Relaxed structures from a DFT study of HfBr4 adsorbed on amorphous Si3N4 with 4.3 NH2 and 4.3 NH per nm²

They can include metastable forms and reference structures, such as a clean host or a free molecule. Learned potentials proposed many of the starting structures, and made any amorphous part.

A slab (Br4H28HfN46Si31), relaxed in r2SCAN+rVV10 with the first 39 atoms held:
110
Lattice="10.7284 0 0 0.5929 10.8538 0 0 0 30" pbc="T T F"
H 2.188 4.547 5
H 5.754 2.33 5.18
H 10.494 4.261 5.169
H 3.997 7.335 5.398
H 6.981 8.052 5.417
H 3.483 2.948 5.589
H 6.258 10.457 5.727
H 5.228 4.859 5.786
Si 1.007 4.577 5.898
H 1.956 8.568 6.009
H 10.335 1.802 6.179
N 3.734 6.919 6.282
Si 5.192 1.868 6.478
N 3.711 2.662 6.536
N 8.811 6.255 6.483
H 2.967 10.382 6.474
N 5.474 0.144 6.553
H 8.732 0.884 6.606
H 11.187 8.916 6.608
N 0.959 6.191 6.706
Si 7.428 7.49 6.714
N 8.138 0.096 6.828
Si 4.791 5.75 6.882
Si 2.231 7.385 6.867
N 10.335 8.554 7.019
N 1.193 3.546 7.276
Si 10.277 6.88 7.401
N 3.258 10.443 7.433
Si 10.619 2.415 7.501
N 6.178 6.616 7.522
Si 6.697 0.455 7.707
N 6.376 2.136 7.84
Si 2.889 3.427 7.774
Si 9.291 9.658 7.783
Si 8.696 4.95 7.914
N 7.897 8.588 7.904
N 9.094 3.269 7.985
N 3.942 4.813 8.137
N 2.371 7.853 8.543
N 0.54 1.129 8.55
Si 2.26 0.801 8.608
Si 3.476 9.261 8.641
Si 7.5 3.03 8.833
N 9.796 5.971 8.784
N 7.271 4.737 8.88
N 3.072 2.263 8.999
N 4.979 8.655 9.027
Si 6.647 8.91 9.043
Si 6.429 6.197 9.216
N 7.103 10.53 9.343
N 9.649 10.499 9.317
Si 3.91 5.097 9.826
N 3.401 10.576 9.829
Si 10.53 0.245 9.877
Si 1.954 7.065 10.107
N 7.04 7.582 10.092
N 5.009 6.279 10.228
N 2.283 5.342 10.28
Si 10.013 5.759 10.443
N 7.808 2.469 10.45
Si 8.418 10.341 10.515
Si 3.657 2.449 10.622
N 4.608 3.802 10.617
Si 4.721 7.926 10.626
N 0.99 9.687 10.632
N 10.51 4.122 10.792
N 11.096 7.066 10.769
N 3.043 7.977 11.137
N 4.759 1.275 11.224
N 10.476 1.351 11.234
Si 4.444 10.694 11.211
Si 9.432 2.783 11.266
Si 1.422 4.253 11.385
Si 10.611 8.595 11.429
N 8.931 8.867 11.369
H 5.103 4 11.487
N 8.685 6.005 11.487
Si 6.478 1.799 11.554
N 2.198 2.684 11.57
Si 7.891 7.505 11.575
N 5.301 9.265 11.588
N 7.413 0.414 11.896
Si 2.156 9.303 11.874
Si 1.246 1.384 12.144
H 8.639 5.372 12.276
N 2.997 10.813 12.368
H 5.456 9.116 12.579
H 7.838 10.708 12.722
N 6.239 2.965 12.768
N 9.121 3.193 12.919
N 0.815 8.855 12.88
N 1.323 4.794 13.019
H 7.043 3.481 13.096
N 7.081 7.51 13.069
H 1.029 5.749 13.182
H 9.899 3.688 13.347
H 8.758 2.486 13.543
H 5.563 2.777 13.501
H 6.669 6.68 13.467
H 2.121 4.582 13.61
H 0.89 8.257 13.689
H 6.999 8.3 13.69
N 0.917 1.383 13.888
H 0.078 0.847 14.105
H 0.851 2.284 14.354
Hf 2.813 0.213 14.637
Br 3.451 8.453 14.608
Br 5.994 10.754 14.711
Br 3.514 2.713 14.95
Br 1.603 0.119 16.821

A slab (Br4H28HfN46Si31), relaxed in r2SCAN+rVV10 with the first 39 atoms held:
110
Lattice="10.7284 0 0 0.5929 10.8538 0 0 0 30" pbc="T T F"
H 2.188 4.547 5
H 5.754 2.33 5.18
H 10.494 4.261 5.169
H 3.997 7.335 5.398
H 6.981 8.052 5.417
H 3.483 2.948 5.589
H 6.258 10.457 5.727
H 5.228 4.859 5.786
Si 1.007 4.577 5.898
H 1.956 8.568 6.009
H 10.335 1.802 6.179
N 3.734 6.919 6.282
Si 5.192 1.868 6.478
N 3.711 2.662 6.536
N 8.811 6.255 6.483
H 2.967 10.382 6.474
N 5.474 0.144 6.553
H 8.732 0.884 6.606
H 11.187 8.916 6.608
N 0.959 6.191 6.706
Si 7.428 7.49 6.714
N 8.138 0.096 6.828
Si 4.791 5.75 6.882
Si 2.231 7.385 6.867
N 10.335 8.554 7.019
N 1.193 3.546 7.276
Si 10.277 6.88 7.401
N 3.258 10.443 7.433
Si 10.619 2.415 7.501
N 6.178 6.616 7.522
Si 6.697 0.455 7.707
N 6.376 2.136 7.84
Si 2.889 3.427 7.774
Si 9.291 9.658 7.783
Si 8.696 4.95 7.914
N 7.897 8.588 7.904
N 9.094 3.269 7.985
N 3.942 4.813 8.137
N 2.371 7.853 8.543
Si 2.265 0.792 8.617
N 0.54 1.135 8.553
Si 3.499 9.252 8.616
Si 7.497 3.034 8.841
N 9.798 5.976 8.792
N 7.274 4.745 8.884
N 3.053 2.272 9.018
N 4.989 8.615 8.988
Si 6.643 8.917 9.041
Si 6.43 6.203 9.22
N 7.097 10.534 9.334
N 9.64 10.521 9.31
Si 3.916 5.09 9.83
N 3.446 10.544 9.79
Si 10.513 0.282 9.88
Si 1.972 7.05 10.103
N 7.029 7.599 10.12
N 5.015 6.275 10.24
N 2.291 5.331 10.306
N 7.791 2.498 10.469
Si 10.02 5.762 10.454
Si 8.412 10.338 10.505
Si 3.633 2.456 10.65
N 4.613 3.796 10.627
Si 4.734 7.936 10.611
N 0.971 9.703 10.605
N 10.505 4.131 10.822
N 0.391 7.064 10.786
N 3.05 7.978 11.123
N 4.747 1.285 11.227
Si 4.421 10.71 11.231
N 10.475 1.362 11.258
Si 9.428 2.785 11.291
Si 1.413 4.251 11.428
Si 10.642 8.599 11.395
N 8.978 8.874 11.36
Si 6.454 1.789 11.544
H 5.085 4.012 11.502
N 8.705 6.033 11.511
N 2.201 2.699 11.643
Si 7.919 7.534 11.58
N 5.274 9.278 11.572
Si 2.211 9.372 11.761
N 7.328 0.369 11.856
Si 1.264 1.339 12.209
N 2.969 10.841 12.242
H 8.601 5.37 12.27
H 5.736 9.124 12.464
N 6.218 2.894 12.829
H 8.106 10.841 12.775
N 9.094 3.178 12.946
N 0.928 8.802 12.893
N 1.265 4.806 13.054
N 7.103 7.707 13.077
H 7.021 3.39 13.192
H 0.741 5.645 13.264
H 1.159 7.903 13.317
H 9.856 3.684 13.389
H 6.584 6.941 13.484
H 8.76 2.439 13.557
H 5.56 2.641 13.552
H 2.069 4.753 13.664
H 7.594 8.217 13.801
N 0.785 1.194 13.916
H 10.746 1.787 14.22
H 1.58 1.423 14.514
Br 9.172 10.738 14.815
Br 3.343 9.087 15.001
Hf 0.884 9.849 15.002
Br 10.731 7.616 15.815
Br 0.645 0.291 17.123

A slab (Br4H28HfN46Si31), relaxed in r2SCAN+rVV10 with the first 39 atoms held:
110
Lattice="10.7284 0 0 0.5929 10.8538 0 0 0 30" pbc="T T F"
H 2.188 4.547 5
H 5.754 2.33 5.18
H 10.494 4.261 5.169
H 3.997 7.335 5.398
H 6.981 8.052 5.417
H 3.483 2.948 5.589
H 6.258 10.457 5.727
H 5.228 4.859 5.786
Si 1.007 4.577 5.898
H 1.956 8.568 6.009
H 10.335 1.802 6.179
N 3.734 6.919 6.282
Si 5.192 1.868 6.478
N 3.711 2.662 6.536
N 8.811 6.255 6.483
H 2.967 10.382 6.474
N 5.474 0.144 6.553
H 8.732 0.884 6.606
H 11.187 8.916 6.608
N 0.959 6.191 6.706
Si 7.428 7.49 6.714
N 8.138 0.096 6.828
Si 4.791 5.75 6.882
Si 2.231 7.385 6.867
N 10.335 8.554 7.019
N 1.193 3.546 7.276
Si 10.277 6.88 7.401
N 3.258 10.443 7.433
Si 10.619 2.415 7.501
N 6.178 6.616 7.522
Si 6.697 0.455 7.707
N 6.376 2.136 7.84
Si 2.889 3.427 7.774
Si 9.291 9.658 7.783
Si 8.696 4.95 7.914
N 7.897 8.588 7.904
N 9.094 3.269 7.985
N 3.942 4.813 8.137
N 2.371 7.853 8.543
Si 2.255 0.791 8.621
N 0.534 1.138 8.567
Si 3.488 9.259 8.629
Si 7.493 3.033 8.843
N 9.803 5.949 8.786
N 7.273 4.745 8.887
N 3.075 2.254 8.992
N 4.984 8.633 8.998
Si 6.642 8.923 9.041
Si 6.431 6.204 9.22
N 7.103 10.537 9.341
N 9.646 10.512 9.321
Si 3.93 5.09 9.822
N 3.4 10.548 9.823
Si 10.507 0.297 9.911
Si 1.969 7.051 10.074
N 7.024 7.605 10.119
N 5.017 6.28 10.243
N 2.305 5.34 10.276
N 7.776 2.479 10.466
Si 10.026 5.752 10.455
Si 8.414 10.344 10.516
Si 3.644 2.45 10.618
N 4.638 3.785 10.593
Si 4.726 7.942 10.613
N 11.1 7.085 10.683
N 0.936 9.722 10.681
N 10.52 4.136 10.885
N 3.038 7.98 11.103
N 4.723 1.269 11.24
N 10.465 1.378 11.277
Si 9.412 2.789 11.306
Si 4.367 10.71 11.283
Si 1.458 4.282 11.414
Si 10.618 8.565 11.373
N 8.961 8.873 11.38
H 5.096 3.994 11.477
N 8.71 6.036 11.509
Si 6.434 1.781 11.551
N 2.218 2.707 11.571
Si 7.909 7.525 11.578
N 5.239 9.278 11.6
Si 2.189 9.348 11.785
N 7.345 0.381 11.883
Si 1.254 1.429 12.242
H 8.64 5.386 12.285
N 2.905 10.823 12.336
H 5.726 9.114 12.477
N 6.167 2.884 12.828
H 8.007 10.764 12.774
N 8.976 3.183 12.939
N 1.495 5.163 12.903
H 1.236 7.534 12.945
N 0.958 8.529 12.878
N 7.073 7.689 13.07
H 6.925 3.434 13.204
H 2.4 5.544 13.161
H 8.568 2.404 13.448
H 6.496 6.941 13.428
H 5.431 2.693 13.491
H 9.814 3.432 13.457
H 1.114 4.7 13.72
N 0.787 1.92 13.818
H 7.6 8.11 13.826
H 10.739 1.42 14.237
H 1.543 1.93 14.493
Br 9.6 10.268 14.733
Br 3.364 7.819 14.784
Hf 1.02 8.862 15.043
Br 10.647 6.924 16.1
Br 1.917 10.561 16.647

A slab (Br4H28HfN46Si31), relaxed in r2SCAN+rVV10 with the first 39 atoms held:
110
Lattice="10.7284 0 0 0.5929 10.8538 0 0 0 30" pbc="T T F"
H 2.188 4.547 5
H 5.754 2.33 5.18
H 10.494 4.261 5.169
H 3.997 7.335 5.398
H 6.981 8.052 5.417
H 3.483 2.948 5.589
H 6.258 10.457 5.727
H 5.228 4.859 5.786
Si 1.007 4.577 5.898
H 1.956 8.568 6.009
H 10.335 1.802 6.179
N 3.734 6.919 6.282
Si 5.192 1.868 6.478
N 3.711 2.662 6.536
N 8.811 6.255 6.483
H 2.967 10.382 6.474
N 5.474 0.144 6.553
H 8.732 0.884 6.606
H 11.187 8.916 6.608
N 0.959 6.191 6.706
Si 7.428 7.49 6.714
N 8.138 0.096 6.828
Si 4.791 5.75 6.882
Si 2.231 7.385 6.867
N 10.335 8.554 7.019
N 1.193 3.546 7.276
Si 10.277 6.88 7.401
N 3.258 10.443 7.433
Si 10.619 2.415 7.501
N 6.178 6.616 7.522
Si 6.697 0.455 7.707
N 6.376 2.136 7.84
Si 2.889 3.427 7.774
Si 9.291 9.658 7.783
Si 8.696 4.95 7.914
N 7.897 8.588 7.904
N 9.094 3.269 7.985
N 3.942 4.813 8.137
N 2.371 7.853 8.543
Si 2.196 0.77 8.607
N 0.496 1.141 8.556
Si 3.476 9.241 8.605
Si 7.496 3.04 8.844
N 9.802 5.982 8.789
N 7.274 4.755 8.885
N 3.068 2.205 8.99
N 4.992 8.699 9.034
Si 6.647 8.955 9.041
Si 6.425 6.214 9.23
N 9.631 10.528 9.304
N 7.114 10.555 9.354
Si 3.955 5.054 9.837
N 3.178 10.484 9.813
Si 10.473 0.294 9.9
Si 2.007 7.053 10.113
N 5.015 6.274 10.247
N 6.958 7.649 10.173
N 2.343 5.335 10.32
Si 10.062 5.783 10.446
N 7.816 2.514 10.473
Si 8.432 10.317 10.525
Si 3.69 2.338 10.614
N 4.656 3.71 10.564
Si 4.808 7.977 10.642
N 0.882 9.739 10.728
N 10.547 4.146 10.807
N 0.435 7.068 10.795
N 3.085 8.048 11.04
Si 2.506 9.663 11.126
N 10.489 1.399 11.269
Si 9.447 2.83 11.284
N 9.005 8.855 11.34
N 4.775 1.233 11.363
Si 1.463 4.252 11.4
H 5.119 3.917 11.451
N 8.714 6.026 11.467
Si 6.514 1.802 11.585
N 2.256 2.69 11.58
Si 7.955 7.537 11.582
Si 10.684 8.558 11.559
N 5.285 9.2 11.832
N 7.396 0.374 11.886
Si 1.272 1.436 12.186
H 8.62 5.37 12.234
Si 4.76 10.758 12.288
N 2.893 10.785 12.424
H 5.86 8.777 12.581
H 7.67 0.033 12.802
N 6.291 2.969 12.812
N 9.129 3.244 12.938
N 1.314 4.778 13.039
H 7.088 3.515 13.109
N 7.194 7.651 13.12
N 0.636 8.564 13.135
H 0.786 5.627 13.2
H 1.119 7.69 13.319
H 9.917 3.721 13.368
H 8.771 2.526 13.56
H 5.689 2.715 13.583
H 2.156 4.824 13.601
H 6.739 6.863 13.559
H 7.666 8.22 13.812
N 0.898 1.465 13.901
H 10.759 1.876 14.224
Hf 1.526 10.017 14.329
Br 4.824 0.227 14.405
H 1.656 1.838 14.472
Br 3.244 8.096 14.74
Br 9.703 10.646 14.791
Br 1.997 10.689 16.742
